Relaxed structures: I41/amd Sn(100) on Pa-3 PdAs2(111)

7 cells of Sn(100) on 2 of PdAs2(111), with [012] along [10-1]; the film is strained by +0.9% and −4.7% in the plane and +2.0% along its normal. The learned potential PET-MAD placed the film on the substrate, for up to three pairs of terminations. DFT then relaxed up to 6 Å on each side of the interface, with the rest of the substrate held and the rest of the film rigid, and the same atoms of each slab alone.

The interface (As64Pd32Sn56), relaxed in r2SCAN+rVV10:
152
Lattice="8.4995 0 0 0 14.7215 0 0 0 38.4" pbc="T T F"
As 5.964 0.062 7.247
As 1.714 7.423 7.247
As 1.323 2.158 7.258
As 5.46 5.129 7.254
As 5.573 9.519 7.258
As 1.21 12.49 7.254
As 7.509 1.809 8.165
As 3.175 5.602 8.172
As 6.313 7.305 8.17
As 3.259 9.17 8.165
As 7.424 12.963 8.172
As 2.064 14.666 8.17
As 4.249 2.454 8.609
As 8.498 9.814 8.609
Pd 4.352 0.031 9.325
Pd 2.1 3.576 9.326
Pd 6.297 3.754 9.325
Pd 0.102 7.391 9.325
Pd 6.349 10.937 9.326
Pd 2.047 11.114 9.325
Pd 0 -0.001 9.619
Pd 4.25 7.36 9.619
As 8.498 4.907 9.871
As 4.249 12.268 9.871
As 6.338 0.121 10.791
As 1.186 1.809 10.791
As 5.224 5.425 10.793
As 2.088 7.482 10.791
As 5.436 9.17 10.791
As 0.974 12.786 10.793
As 3.174 0.647 11.515
As 6.354 2.423 11.515
As 3.222 4.289 11.516
As 7.424 8.008 11.515
As 2.104 9.784 11.515
As 7.472 11.65 11.516
As 0 4.907 12.354
As 4.25 12.268 12.354
Pd 0 2.454 12.879
Pd 4.25 2.454 12.879
Pd 2.125 6.134 12.879
Pd 6.375 6.134 12.879
Pd 0 9.814 12.879
Pd 4.25 9.814 12.879
Pd 2.125 13.495 12.879
Pd 6.375 13.495 12.879
As 0 0 13.403
As 4.25 7.361 13.403
As 5.238 0.571 14.21
As 2.125 2.539 14.21
As 5.386 4.251 14.21
As 0.989 7.931 14.21
As 6.375 9.9 14.21
As 1.136 11.612 14.21
As 7.357 3.113 15.011
As 2.137 4.814 15.008
As 7.52 6.794 15.01
As 3.101 10.467 15.005
As 6.369 12.172 15.005
As 3.267 14.152 15.004
As 4.253 7.364 15.826
As 8.497 14.716 15.825
Pd 2.121 1.213 16.335
Pd 6.382 1.227 16.347
Pd 0.011 4.909 16.338
Pd 4.259 4.919 16.346
Pd 4.237 12.259 16.329
Pd 8.488 12.264 16.341
Pd 2.135 8.589 16.352
Pd 6.375 8.577 16.351
As 4.254 2.454 16.899
As 0.007 9.809 16.909
As 0.967 3.001 17.673
As 6.391 5.045 17.689
As 1.195 6.685 17.679
As 5.182 10.354 17.669
As 2.106 12.37 17.682
As 5.408 14.032 17.663
As 7.468 1.881 18.505
As 3.187 5.565 18.514
As 6.386 7.327 18.537
As 3.224 9.211 18.546
As 7.381 12.881 18.5
As 2.096 14.657 18.484
As 4.257 2.426 19.346
As 0.019 9.82 19.353
Pd 4.242 14.691 19.748
Pd 2.152 3.662 19.753
Pd 6.359 3.724 19.796
Pd 0.058 7.369 19.798
Pd 6.353 10.986 19.764
Pd 2.113 11.071 19.832
Pd 8.482 14.711 19.808
Pd 4.278 7.358 19.877
As 0.051 4.943 20.236
As 4.244 12.229 20.293
Sn 6.424 0.027 21.424
Sn 0.957 1.857 21.448
Sn 2.224 7.076 21.649
Sn 1.124 13.031 21.616
Sn 4.999 9.212 21.711
Sn 5.561 5.874 21.777
Sn 3.267 0.41 22.294
Sn 5.641 2.633 22.313
Sn 3.057 4.159 22.278
Sn 7.77 8.09 22.296
Sn 2.045 9.973 22.317
Sn 7.503 11.096 22.257
Sn 8.126 4.162 22.707
Sn 4.974 12.587 22.816
Sn 1.094 13.387 24.807
Sn 5.297 5.857 25.019
Sn 2.481 7.037 24.994
Sn 4.864 9.158 25.075
Sn 3.633 0.655 25.234
Sn 0.406 1.611 25.184
Sn 2.833 3.645 25.208
Sn 7.699 7.898 25.231
Sn 1.59 9.98 25.242
Sn 6.51 14.278 25.222
Sn 6.035 2.831 25.257
Sn 7.282 11.241 25.261
Sn 0.128 5.072 25.392
Sn 3.808 12.072 25.396
Sn 3.429 0.546 28.235
Sn 0.601 1.777 28.237
Sn 5.858 2.649 28.235
Sn 3.029 3.88 28.237
Sn 8.286 4.752 28.235
Sn 5.458 5.983 28.237
Sn 2.215 6.855 28.235
Sn 7.886 8.086 28.237
Sn 4.644 8.958 28.235
Sn 1.815 10.189 28.237
Sn 7.072 11.061 28.235
Sn 4.244 12.292 28.237
Sn 1.001 13.164 28.235
Sn 6.672 14.395 28.237
Sn 3.62 0.709 31.211
Sn 0.411 1.611 31.216
Sn 6.049 2.812 31.211
Sn 2.839 3.714 31.216
Sn 8.477 4.915 31.211
Sn 5.268 5.817 31.216
Sn 2.406 7.019 31.211
Sn 7.696 7.92 31.216
Sn 4.834 9.122 31.211
Sn 1.625 10.023 31.216
Sn 7.263 11.225 31.211
Sn 4.053 12.126 31.216
Sn 1.192 13.328 31.211
Sn 6.482 14.229 31.216

The strained slab of I41/amd Sn(100) alone (Sn56), relaxed in r2SCAN+rVV10:
56
Lattice="8.4995 0 0 0 14.7215 0 0 0 22.4" pbc="T T F"
Sn 3.565 0.647 6.691
Sn 0.525 1.699 6.692
Sn 5.993 2.752 6.69
Sn 2.953 3.802 6.692
Sn 8.421 4.854 6.692
Sn 5.382 5.905 6.694
Sn 2.35 6.957 6.692
Sn 7.81 8.008 6.692
Sn 4.779 9.059 6.69
Sn 1.739 10.111 6.692
Sn 7.207 11.164 6.692
Sn 4.168 12.213 6.693
Sn 1.135 13.266 6.692
Sn 6.595 14.318 6.694
Sn 3.596 0.683 9.67
Sn 0.491 1.66 9.671
Sn 6.024 2.786 9.67
Sn 2.92 3.763 9.671
Sn 8.452 4.89 9.67
Sn 5.349 5.866 9.672
Sn 2.381 6.993 9.67
Sn 7.778 7.97 9.671
Sn 4.81 9.095 9.669
Sn 1.706 10.073 9.671
Sn 7.238 11.199 9.671
Sn 4.134 12.175 9.671
Sn 1.168 13.303 9.67
Sn 6.563 14.278 9.672
Sn 3.458 0.557 12.689
Sn 0.63 1.788 12.691
Sn 5.887 2.66 12.689
Sn 3.058 3.891 12.691
Sn 8.315 4.763 12.689
Sn 5.487 5.994 12.691
Sn 2.244 6.866 12.689
Sn 7.915 8.097 12.691
Sn 4.673 8.969 12.689
Sn 1.844 10.2 12.691
Sn 7.101 11.072 12.689
Sn 4.272 12.303 12.691
Sn 1.03 13.175 12.689
Sn 6.701 14.406 12.691
Sn 3.649 0.721 15.665
Sn 0.44 1.622 15.67
Sn 6.078 2.824 15.665
Sn 2.868 3.725 15.67
Sn 0.007 4.927 15.665
Sn 5.297 5.828 15.67
Sn 2.435 7.03 15.665
Sn 7.725 7.931 15.67
Sn 4.863 9.133 15.665
Sn 1.654 10.034 15.67
Sn 7.292 11.236 15.665
Sn 4.082 12.137 15.67
Sn 1.221 13.339 15.665
Sn 6.511 14.24 15.67

The interface (As64Pd32Sn56), relaxed in r2SCAN+rVV10:
152
Lattice="8.4995 0 0 0 14.7215 0 0 0 38.4" pbc="T T F"
As 4.25 2.45 7.019
As 0.001 9.81 7.019
As 2.139 0.982 7.442
As 6.575 1.349 7.44
As 4.037 5.025 7.445
As 6.388 8.343 7.442
As 2.325 8.71 7.44
As 8.287 12.386 7.445
Pd 0.005 0.003 8.456
Pd 4.275 0.147 8.472
Pd 2.243 3.59 8.467
Pd 6.234 3.623 8.465
Pd 4.255 7.364 8.456
Pd 0.025 7.508 8.472
Pd 1.984 10.984 8.465
Pd 6.493 10.95 8.467
As 8.498 4.905 8.8
As 4.248 12.266 8.8
As 5.235 5.468 9.748
As 0.985 12.829 9.748
As 6.374 0.096 9.751
As 1.146 1.802 9.752
As 2.125 7.457 9.751
As 5.395 9.162 9.752
As 3.124 0.646 10.587
As 6.382 2.385 10.587
As 3.246 4.333 10.585
As 7.374 8.007 10.587
As 2.132 9.745 10.587
As 7.496 11.694 10.585
As 0.001 4.908 11.264
As 4.251 12.269 11.264
Pd 4.251 2.454 11.911
Pd 8.49 2.468 11.928
Pd 2.119 6.118 11.925
Pd 6.393 6.137 11.924
Pd 0.001 9.815 11.911
Pd 4.24 9.828 11.928
Pd 2.143 13.498 11.924
Pd 6.369 13.478 11.925
As 0 0 12.445
As 4.25 7.361 12.445
As 5.238 0.571 13.252
As 2.125 2.539 13.252
As 5.386 4.251 13.252
As 0.989 7.931 13.252
As 6.375 9.9 13.252
As 1.136 11.612 13.252
As 7.363 3.11 14.059
As 2.125 4.822 14.059
As 7.511 6.79 14.059
As 3.113 10.47 14.059
As 6.375 12.183 14.059
As 3.261 14.151 14.059
As 0 0 14.867
As 4.25 7.361 14.867
Pd 2.124 1.235 15.396
Pd 6.372 1.221 15.393
Pd 0.003 4.906 15.359
Pd 4.256 4.908 15.392
Pd 2.126 8.579 15.391
Pd 6.375 8.595 15.394
Pd 0.006 12.269 15.387
Pd 4.251 12.268 15.357
As 4.25 2.452 15.958
As 0.003 9.811 15.95
As 0.981 3.055 16.725
As 6.398 4.992 16.714
As 1.13 6.684 16.711
As 5.232 10.414 16.717
As 2.146 12.354 16.708
As 5.37 14.05 16.709
As 7.495 1.92 17.529
As 3.097 5.523 17.526
As 6.415 7.272 17.528
As 3.252 9.272 17.525
As 7.343 12.893 17.512
As 2.157 14.634 17.529
As 4.241 2.437 18.398
As 8.495 9.796 18.387
Pd 8.495 0.005 18.803
Pd 4.255 7.36 18.806
Pd 2.128 11.059 18.85
Pd 2.091 3.67 18.897
Pd 6.378 3.705 18.866
Pd 0.025 7.318 18.871
Pd 6.347 11.038 18.877
Pd 4.261 14.675 18.875
As 8.485 4.901 19.598
As 4.232 12.251 19.58
As 6.389 0.214 20.117
As 5.06 5.398 20.123
As 2.155 7.596 20.132
As 5.56 9.045 20.137
As 0.768 12.725 20.078
As 1.295 1.674 20.164
Sn 6.059 2.606 21.35
Sn 3.503 0.678 21.437
Sn 3.178 3.895 21.441
Sn 7.79 8.082 21.406
Sn 1.863 10.014 21.367
Sn 7.404 11.226 21.459
Sn 8.486 4.943 22.422
Sn 4.288 12.29 22.399
Sn 0.154 2.013 22.601
Sn 5.788 6.201 22.599
Sn 2.474 6.538 22.603
Sn 4.455 9.308 22.6
Sn 1.508 13.446 22.573
Sn 6.792 13.921 22.594
Sn 3.646 0.815 25.397
Sn 7.825 8.073 25.449
Sn 1.724 10.13 25.434
Sn 0.542 1.734 25.497
Sn 6.073 2.817 25.466
Sn 2.982 3.806 25.45
Sn 0.026 4.962 25.47
Sn 5.375 5.864 25.506
Sn 2.448 7.115 25.492
Sn 4.924 9.182 25.498
Sn 7.33 11.245 25.464
Sn 4.168 12.192 25.452
Sn 1.239 13.385 25.517
Sn 6.559 14.342 25.496
Sn 3.498 0.618 28.509
Sn 0.669 1.849 28.512
Sn 5.926 2.721 28.509
Sn 3.097 3.952 28.512
Sn 8.354 4.824 28.509
Sn 5.526 6.055 28.512
Sn 2.283 6.927 28.509
Sn 7.954 8.158 28.512
Sn 4.712 9.03 28.509
Sn 1.883 10.261 28.512
Sn 7.14 11.133 28.509
Sn 4.312 12.364 28.512
Sn 1.069 13.236 28.509
Sn 6.74 14.467 28.512
Sn 3.688 0.782 31.485
Sn 0.479 1.683 31.49
Sn 6.117 2.885 31.485
Sn 2.907 3.786 31.49
Sn 0.046 4.988 31.485
Sn 5.336 5.889 31.49
Sn 2.474 7.091 31.485
Sn 7.764 7.992 31.49
Sn 4.902 9.194 31.485
Sn 1.693 10.095 31.49
Sn 7.331 11.297 31.485
Sn 4.122 12.198 31.49
Sn 1.26 13.4 31.485
Sn 6.55 14.301 31.49

The interface (As64Pd32Sn56), relaxed in r2SCAN+rVV10:
152
Lattice="8.4995 0 0 0 14.7215 0 0 0 38.4" pbc="T T F"
As 4.247 7.359 7.041
As 8.496 14.72 7.041
Pd 2.059 1.185 7.623
Pd 6.438 1.186 7.621
Pd 4.238 4.981 7.624
Pd 2.188 8.547 7.621
Pd 6.309 8.545 7.623
Pd 8.488 12.342 7.624
Pd 8.497 4.901 7.666
Pd 4.247 12.262 7.666
As 4.248 2.452 7.898
As 8.498 9.812 7.898
As 1.042 3.054 8.786
As 6.371 4.93 8.779
As 1.079 6.73 8.783
As 5.291 10.414 8.786
As 2.121 12.29 8.779
As 5.329 14.091 8.783
As 7.565 1.91 9.661
As 3.059 5.601 9.667
As 6.373 7.209 9.663
As 3.315 9.271 9.661
As 7.309 12.962 9.667
As 2.124 14.57 9.663
As 4.249 2.455 10.352
As 0 9.816 10.352
Pd 0 0.001 11.027
Pd 4.259 0.004 10.997
Pd 2.124 3.673 10.995
Pd 6.366 3.685 10.993
Pd 0.009 7.365 10.997
Pd 4.25 7.362 11.027
Pd 2.116 11.046 10.993
Pd 6.374 11.034 10.995
As 8.498 4.907 11.526
As 4.248 12.268 11.526
As 6.375 0.085 12.332
As 1.136 1.798 12.332
As 5.238 5.478 12.332
As 2.125 7.446 12.332
As 5.386 9.158 12.332
As 0.989 12.839 12.332
As 3.113 0.656 13.14
As 6.375 2.368 13.14
As 3.261 4.336 13.14
As 7.363 8.017 13.14
As 2.125 9.729 13.14
As 7.511 11.697 13.14
As 0 4.907 13.947
As 4.25 12.268 13.947
Pd 0 2.454 14.471
Pd 4.25 2.454 14.471
Pd 2.125 6.134 14.471
Pd 6.375 6.134 14.471
Pd 0 9.814 14.471
Pd 4.25 9.814 14.471
Pd 2.125 13.495 14.471
Pd 6.375 13.495 14.471
As 0.005 0.002 14.912
As 4.245 7.363 15.04
As 5.248 0.578 15.815
As 2.143 2.573 15.788
As 5.418 4.229 15.806
As 0.968 7.94 15.831
As 6.37 9.916 15.813
As 1.137 11.59 15.817
As 7.384 3.062 16.616
As 2.115 4.842 16.593
As 7.482 6.793 16.593
As 3.095 10.436 16.637
As 6.334 12.185 16.63
As 3.269 14.165 16.611
As 0.093 14.715 17.302
As 4.205 7.372 17.479
Pd 6.45 1.147 17.932
Pd 2.201 1.317 17.903
Pd 4.269 4.883 17.909
Pd 8.469 4.893 17.931
Pd 6.344 8.607 17.929
Pd 8.483 12.287 17.918
Pd 2.041 8.594 18.008
Pd 4.186 12.262 17.988
As 4.375 2.419 18.606
As 8.439 9.87 18.693
As 6.383 4.864 19.341
As 1.13 3.211 19.382
As 0.97 6.757 19.42
As 5.211 10.377 19.404
As 2.074 12.481 19.356
As 5.128 14.051 19.405
As 2.782 4.981 19.821
As 6.878 7.188 19.814
As 7.308 13.1 19.935
As 1.87 0.118 20.013
As 7.937 0.721 20.061
As 3.13 9.345 20.155
Sn 4.505 2.259 21.33
Sn 0.053 9.641 21.482
Sn 2.499 11.511 21.877
Sn 6.623 4.409 22.193
Sn 5.726 10.687 22.24
Sn 0.943 3.326 22.33
Sn 4.853 13.685 22.313
Sn 0.742 6.631 22.386
Sn 3.459 7.865 22.392
Sn 3.554 4.86 22.484
Sn 6.368 7.629 22.482
Sn 8.126 12.508 22.5
Sn 2.382 0.656 22.643
Sn 6.997 1.163 22.552
Sn 2.485 11.629 25.345
Sn 4.155 2.077 25.442
Sn 1.251 3.277 25.444
Sn 6.617 4.21 25.383
Sn 0.591 6.298 25.438
Sn 3.002 8.417 25.362
Sn 0.071 9.569 25.422
Sn 5.404 10.514 25.386
Sn 4.895 13.767 25.42
Sn 7.35 1.146 25.493
Sn 3.701 5.331 25.481
Sn 6.189 7.484 25.498
Sn 7.78 12.563 25.499
Sn 1.699 14.654 25.495
Sn 1.927 0.13 28.472
Sn 7.184 1.002 28.47
Sn 4.355 2.233 28.472
Sn 1.113 3.105 28.47
Sn 6.783 4.336 28.472
Sn 3.541 5.208 28.47
Sn 0.712 6.439 28.472
Sn 5.969 7.312 28.47
Sn 3.141 8.543 28.472
Sn 8.398 9.415 28.47
Sn 5.569 10.646 28.472
Sn 2.327 11.518 28.47
Sn 7.998 12.749 28.472
Sn 4.755 13.621 28.47
Sn 7.374 1.166 31.446
Sn 1.303 3.269 31.446
Sn 3.732 5.372 31.446
Sn 6.16 7.475 31.446
Sn 0.089 9.578 31.446
Sn 2.518 11.681 31.446
Sn 4.946 13.784 31.446
Sn 4.165 2.067 31.451
Sn 6.593 4.17 31.451
Sn 0.522 6.274 31.451
Sn 2.951 8.377 31.451
Sn 5.379 10.48 31.451
Sn 7.808 12.583 31.451
Sn 1.737 14.686 31.451
